Relaxed structures: Fm-3m KF(100) on Pnma K2SO4(001)

6 cells of KF(100) on 2 of K2SO4(001), with [011] along [100]; the film is strained by +1.4% and −1.2% in the plane and +0.2% along its normal. The learned potential PET-MAD placed the film on the substrate, for up to three pairs of terminations. DFT then relaxed up to 6 Å on each side of the interface, with the rest of the substrate held and the rest of the film rigid, and the same atoms of each slab alone.

The interface (42 F, 74 K, 64 O and 16 S atoms), relaxed in r2SCAN+rVV10:
196
Lattice="0 7.3753 0 -11.3523 0 0 0 0 50.4" pbc="T T F"
K -9.936 7.102 6.731
K -4.26 7.102 6.731
O -8.313 5.116 7.162
O -5.886 5.112 7.164
O -2.637 5.116 7.162
O -0.21 5.112 7.164
O -7.097 7.163 7.671
O -1.421 7.163 7.671
K -7.098 2.576 7.804
K -1.422 2.576 7.804
S -7.099 5.678 7.793
S -1.423 5.678 7.793
O -9.935 2.078 7.962
O -4.259 2.078 7.962
O -7.101 5.277 9.234
O -1.425 5.277 9.234
S -9.934 1.684 9.394
S -4.258 1.684 9.394
O -9.932 0.212 9.531
O -4.256 0.212 9.531
K -9.937 4.898 9.518
K -4.261 4.898 9.518
O -11.144 2.248 10.053
O -5.467 2.248 10.053
O -8.727 2.251 10.052
O -3.051 2.251 10.052
K -7.096 0.11 10.638
K -1.42 0.11 10.638
K -7.096 3.792 11.601
K -1.42 3.792 11.601
O -11.141 5.925 12.133
O -8.725 5.925 12.133
O -5.465 5.925 12.133
O -3.049 5.925 12.133
K -9.933 1.252 12.715
K -4.257 1.252 12.715
O -9.933 3.933 12.777
O -4.257 3.933 12.777
S -9.933 5.407 12.815
S -4.257 5.407 12.815
O -7.095 1.478 13.003
O -1.419 1.478 13.003
O -9.933 5.897 14.216
O -4.257 5.897 14.216
S -7.095 1.969 14.405
S -1.419 1.969 14.405
O -7.095 3.442 14.442
O -1.419 3.442 14.442
K -7.095 6.123 14.505
K -1.419 6.123 14.505
O -8.303 1.45 15.087
O -5.887 1.45 15.087
O -2.627 1.45 15.087
O -0.211 1.45 15.087
K -9.933 3.598 15.612
K -4.257 3.598 15.612
K -9.933 7.286 16.569
K -4.257 7.286 16.569
O -8.303 5.138 17.094
O -5.887 5.138 17.094
O -2.627 5.138 17.094
O -0.211 5.138 17.094
K -7.095 2.436 17.676
K -1.419 2.436 17.676
O -7.095 7.13 17.738
O -1.419 7.13 17.738
S -7.095 5.656 17.776
S -1.419 5.656 17.776
O -9.933 2.209 17.964
O -4.257 2.209 17.964
O -7.095 5.166 19.177
O -1.419 5.166 19.177
O -9.933 0.246 19.403
O -4.257 0.246 19.403
S -9.933 1.719 19.366
S -4.257 1.719 19.366
K -9.933 4.94 19.466
K -4.257 4.94 19.466
O -11.141 2.238 20.048
O -8.725 2.238 20.048
O -5.465 2.238 20.048
O -3.049 2.238 20.048
K -7.095 0.099 20.588
K -1.419 0.101 20.572
K -1.418 3.812 21.525
K -7.095 3.81 21.555
O -11.138 5.961 22.13
O -8.716 5.952 22.133
O -5.472 5.953 22.134
O -3.05 5.96 22.131
K -9.907 1.201 22.631
K -4.28 1.201 22.63
O -9.94 3.912 22.611
O -4.249 3.912 22.612
S -9.927 5.384 22.779
S -4.261 5.383 22.779
O -7.094 1.578 22.947
O -1.418 1.585 22.898
O -4.258 5.75 24.217
O -9.931 5.75 24.216
S -1.418 1.911 24.349
S -7.093 1.996 24.38
K -1.419 6.18 24.396
O -1.418 3.39 24.546
O -7.094 3.475 24.484
K -7.092 6.228 24.56
O -2.624 1.313 24.967
O -0.211 1.314 24.966
O -8.307 1.427 25.016
O -5.877 1.429 25.013
K -10.034 3.387 25.347
K -4.151 3.387 25.35
K -8.961 0.956 27.635
K -5.192 0.956 27.628
K -1.401 0.992 27.622
F -7.078 6.489 27.642
F -10.779 2.92 27.792
F -3.378 2.923 27.79
K -1.401 4.642 27.844
F -10.89 6.446 27.825
F -3.261 6.448 27.823
F -7.073 2.891 27.925
K -8.907 4.741 27.967
K -5.245 4.747 27.971
F -8.971 0.972 30.395
F -5.179 0.971 30.394
F -1.399 1.017 30.38
K -10.844 2.821 30.423
K -3.307 2.821 30.422
F -1.399 4.658 30.439
K -10.883 6.542 30.426
K -3.266 6.542 30.427
K -7.075 6.563 30.432
K -7.074 2.802 30.466
F -8.951 4.704 30.487
F -5.198 4.705 30.489
K -8.966 0.994 33.076
K -5.182 0.994 33.076
K -1.398 0.994 33.076
F -10.858 2.838 33.076
F -7.074 2.838 33.076
F -3.29 2.838 33.076
K -8.966 4.681 33.076
K -5.182 4.681 33.076
K -1.398 4.681 33.076
F -10.858 6.525 33.076
F -7.074 6.525 33.076
F -3.29 6.525 33.076
F -8.966 0.994 35.719
F -5.182 0.994 35.719
F -1.398 0.994 35.719
K -10.858 2.838 35.719
K -7.074 2.838 35.719
K -3.29 2.838 35.719
F -8.966 4.681 35.719
F -5.182 4.681 35.719
F -1.398 4.681 35.719
K -10.858 6.525 35.719
K -7.074 6.525 35.719
K -3.29 6.525 35.719
K -8.966 0.994 38.363
K -5.182 0.994 38.363
K -1.398 0.994 38.363
F -10.858 2.838 38.363
F -7.074 2.838 38.363
F -3.29 2.838 38.363
K -8.966 4.681 38.363
K -5.182 4.681 38.363
K -1.398 4.681 38.363
F -10.858 6.525 38.363
F -7.074 6.525 38.363
F -3.29 6.525 38.363
F -8.964 0.999 41.02
F -5.18 0.999 41.02
F -1.395 0.999 41.02
K -10.849 2.845 41.007
K -7.065 2.845 41.007
K -3.281 2.845 41.007
F -8.964 4.686 41.02
F -5.18 4.686 41.02
F -1.395 4.686 41.02
K -10.849 6.533 41.007
K -7.065 6.533 41.007
K -3.281 6.533 41.007
F -10.858 2.836 43.631
F -7.074 2.836 43.631
F -3.29 2.836 43.631
F -10.858 6.524 43.631
F -7.074 6.524 43.631
F -3.29 6.524 43.631
K -8.966 0.994 43.654
K -5.182 0.994 43.654
K -1.398 0.994 43.654
K -8.966 4.681 43.654
K -5.182 4.681 43.654
K -1.398 4.681 43.654

The strained slab of Fm-3m KF(100) alone (42 F and 42 K atoms), relaxed in r2SCAN+rVV10:
84
Lattice="0 7.3753 0 -11.3523 0 0 0 0 30.24" pbc="T T F"
K -8.964 0.992 7.185
K -5.18 0.992 7.185
K -1.396 0.992 7.185
F -10.856 2.836 7.204
F -7.072 2.836 7.204
F -3.288 2.836 7.204
K -8.964 4.68 7.185
K -5.18 4.68 7.185
K -1.396 4.68 7.185
F -10.856 6.523 7.204
F -7.072 6.523 7.204
F -3.288 6.523 7.204
F -8.965 0.992 9.826
F -5.181 0.992 9.826
F -1.397 0.992 9.826
K -10.856 2.836 9.834
K -7.072 2.836 9.834
K -3.288 2.836 9.834
F -8.965 4.68 9.826
F -5.181 4.68 9.826
F -1.397 4.68 9.826
K -10.856 6.523 9.834
K -7.072 6.523 9.834
K -3.288 6.523 9.834
K -8.964 0.992 12.477
K -5.18 0.992 12.477
K -1.396 0.992 12.477
F -10.856 2.835 12.477
F -7.072 2.835 12.477
F -3.288 2.835 12.477
K -8.964 4.679 12.477
K -5.18 4.679 12.477
K -1.396 4.679 12.477
F -10.856 6.523 12.477
F -7.072 6.523 12.477
F -3.288 6.523 12.477
F -8.964 0.992 15.12
F -5.18 0.992 15.12
F -1.396 0.992 15.12
K -10.856 2.835 15.12
K -7.072 2.835 15.12
K -3.288 2.835 15.12
F -8.964 4.679 15.12
F -5.18 4.679 15.12
F -1.396 4.679 15.12
K -10.856 6.523 15.12
K -7.072 6.523 15.12
K -3.288 6.523 15.12
K -8.964 0.992 17.764
K -5.18 0.992 17.764
K -1.396 0.992 17.764
F -10.856 2.835 17.764
F -7.072 2.835 17.764
F -3.288 2.835 17.764
K -8.964 4.679 17.764
K -5.18 4.679 17.764
K -1.396 4.679 17.764
F -10.856 6.523 17.764
F -7.072 6.523 17.764
F -3.288 6.523 17.764
F -8.962 0.997 20.42
F -5.178 0.997 20.42
F -1.393 0.997 20.42
K -10.847 2.843 20.408
K -7.063 2.843 20.408
K -3.279 2.843 20.408
F -8.962 4.684 20.42
F -5.178 4.684 20.42
F -1.393 4.684 20.42
K -10.847 6.531 20.408
K -7.063 6.531 20.408
K -3.279 6.531 20.408
F -10.856 2.834 23.032
F -7.072 2.834 23.032
F -3.288 2.834 23.032
F -10.856 6.522 23.032
F -7.072 6.522 23.032
F -3.288 6.522 23.032
K -8.964 0.992 23.055
K -5.18 0.992 23.055
K -1.396 0.992 23.055
K -8.964 4.679 23.055
K -5.18 4.679 23.055
K -1.396 4.679 23.055
